Relaxed surfaces of Fe2Al (C2/m)

Miller indices refer to the conventional cell with roughly a = 4.5 Å, b = 13.0 Å, c = 4.3 Å, beta = 117.8°. A slab's termination, or an adsorbate's site, needn't be the most stable one. Unless it was free, the lattice is the bulk crystal's, which may come from another functional.

A (010) slab (6 Al and 12 Fe atoms, net moment 29.8 μB), relaxed in r2SCAN:
18
Lattice="4.3187 0 0 -2.0636 3.9963 0 0 0 25.0377" pbc="T T F"
Al -1.032 1.998 6.988
Fe 1.098 0.629 7.161
Fe 1.157 3.368 7.161
Fe 3.26 0.608 9.249
Fe -1.004 3.388 9.249
Al 1.128 1.998 9.301
Al -1.032 1.998 11.359
Fe 1.115 0.621 11.454
Fe 1.14 3.375 11.454
Fe 2.172 1.377 13.584
Fe 0.083 2.62 13.584
Al 0 0 13.679
Al 2.159 0 15.737
Fe 0.027 1.39 15.789
Fe 2.228 2.606 15.789
Fe 2.189 1.37 17.877
Fe 0.066 2.627 17.877
Al 0 0 18.049

A (11-2) slab (15 Al and 30 Fe atoms, net moment 77 μB), relaxed in r2SCAN:
45
Lattice="6.8972 0 0 -2.2869 7.6608 0 0 0 23.4154" pbc="T T F"
Fe 4.11 0.556 7.145
Al 3.4 3.138 7.085
Fe 2.594 5.69 7.19
Al 4.354 7.492 7.392
Fe 5.807 2.317 7.523
Fe 5.042 4.984 7.547
Al 0.557 4.21 7.624
Fe 1.396 1.724 7.82
Fe -0.064 6.789 7.786
Fe 3.416 1.593 9.192
Fe 2.606 4.275 9.237
Al 1.979 6.812 9.332
Fe 5.87 1.05 9.59
Al 5.078 3.509 9.637
Fe 4.366 5.997 9.591
Al 1.353 0.263 9.918
Fe 0.69 2.817 9.871
Fe -0.095 5.422 9.887
Fe 3.443 0.283 11.414
Al 2.787 2.808 11.373
Fe 1.953 5.281 11.362
Fe 5.189 2.018 11.698
Fe 4.38 4.74 11.717
Al 3.641 7.21 11.708
Al -0.115 3.95 12.042
Fe -0.771 6.475 12.002
Fe 0.719 1.478 12.053
Fe 2.767 1.336 13.528
Fe 1.983 3.942 13.545
Al 1.319 6.495 13.497
Fe 5.203 0.761 13.824
Al 4.492 3.249 13.778
Fe 3.699 5.709 13.826
Al -1.594 7.607 14.083
Fe 0.066 2.484 14.179
Fe -0.744 5.165 14.224
Fe 1.276 5.035 15.595
Fe 0.45 7.631 15.629
Al 2.116 2.549 15.792
Fe 4.528 1.775 15.869
Fe 3.762 4.442 15.893
Al 2.928 6.928 16.023
Fe 0.078 1.069 16.225
Al -0.728 3.621 16.331
Fe -1.438 6.203 16.271

A (131) slab (18 Al and 36 Fe atoms, net moment 91.7 μB), relaxed in r2SCAN:
54
Lattice="7.5303 0 0 1.7254 7.3711 0 0 0 24.386" pbc="T T F"
Al 3.937 0.838 7.029
Al 2.128 3.341 7.04
Al 3.689 5.756 7.048
Fe 4.695 3.332 7.144
Fe 6.476 0.84 7.214
Fe 1.377 0.892 7.187
Fe 7.129 3.279 7.204
Fe 6.252 5.689 7.24
Fe 8.671 5.763 7.153
Fe 0.882 2.243 9.143
Fe 3.331 2.232 9.091
Fe 5.053 4.704 9.089
Fe 4.492 7.152 9.123
Fe 6.928 7.181 9.121
Al 5.86 2.283 9.216
Fe 2.607 4.656 9.186
Al 7.601 4.706 9.244
Al 1.949 7.104 9.168
Al 5.796 6.023 11.123
Fe 4.719 1.135 11.176
Al 2.173 1.215 11.172
Fe 7.157 1.179 11.183
Al 3.975 3.612 11.157
Fe 1.435 3.659 11.158
Fe 3.253 6.097 11.169
Fe 8.347 6.105 11.241
Fe 6.529 3.599 11.261
Fe 3.473 0.085 13.145
Fe 5.29 2.592 13.125
Fe 1.036 0.093 13.217
Fe 2.854 2.531 13.228
Al 7.844 2.578 13.229
Al 2.116 4.975 13.214
Fe 4.662 5.012 13.203
Fe 7.1 5.056 13.21
Al 6.023 0.167 13.263
Al 4.218 1.485 15.142
Fe 1.682 1.534 15.2
Fe 3.407 3.947 15.243
Al 5.959 3.907 15.17
Al 4.065 6.457 15.218
Fe 6.766 1.486 15.297
Fe 0.958 3.959 15.295
Fe 1.523 6.409 15.263
Fe 6.616 6.381 15.265
Fe 5.568 0.501 17.146
Fe 3.148 0.427 17.233
Fe 4.69 2.912 17.183
Fe 7.124 2.859 17.242
Fe 2.912 5.299 17.199
Fe 5.343 5.35 17.172
Al 0.6 0.434 17.338
Al 2.161 2.85 17.346
Al 7.882 5.353 17.357

A (22-1) slab (15 Al and 30 Fe atoms, net moment 76.9 μB), relaxed in r2SCAN with the first 13 atoms held:
45
Lattice="6.8972 0 0 -0.1743 7.6912 0 0 0 23.4076" pbc="T T F"
Al 3.435 0.234 9.956
Fe 3.289 2.8 9.974
Al 0.529 0.325 11.33
Fe 0.501 5.45 11.313
Fe 0.53 2.894 11.398
Fe 5.014 3.519 11.641
Al 4.933 6.118 11.704
Fe 5.027 1.026 11.766
Fe 2.614 1.651 12.01
Al 2.615 4.219 12.078
Fe 2.468 6.785 12.095
Fe 6.752 1.744 13.434
Al 6.606 4.31 13.451
Al 2.04 0.093 7.083
Fe 1.941 2.651 7.218
Fe 1.881 5.231 7.228
Fe 6.487 3.247 7.445
Al 6.353 5.857 7.374
Fe 6.5 0.777 7.535
Al 4.05 4.017 7.713
Fe 4.119 1.448 7.821
Fe 3.965 6.595 7.875
Fe 1.304 1.482 9.199
Al 1.188 4.026 9.287
Fe 1.169 6.578 9.264
Fe 5.669 7.228 9.506
Al 5.753 2.126 9.619
Fe 5.666 4.7 9.594
Fe 3.279 5.374 9.883
Fe 6.587 6.861 13.525
Al 4.288 2.419 13.789
Fe 4.201 7.535 13.813
Fe 4.198 5.007 13.901
Al 1.956 0.518 14.12
Fe 1.801 5.658 14.143
Fe 1.84 3.062 14.208
Fe 5.902 5.64 15.532
Fe 5.922 3.096 15.587
Al 5.991 0.527 15.695
Fe 3.541 3.767 15.872
Fe 3.554 1.297 15.963
Al 3.514 6.378 16.034
Fe 1.203 1.893 16.19
Fe 1.089 7.004 16.18
Al 1.103 4.451 16.325
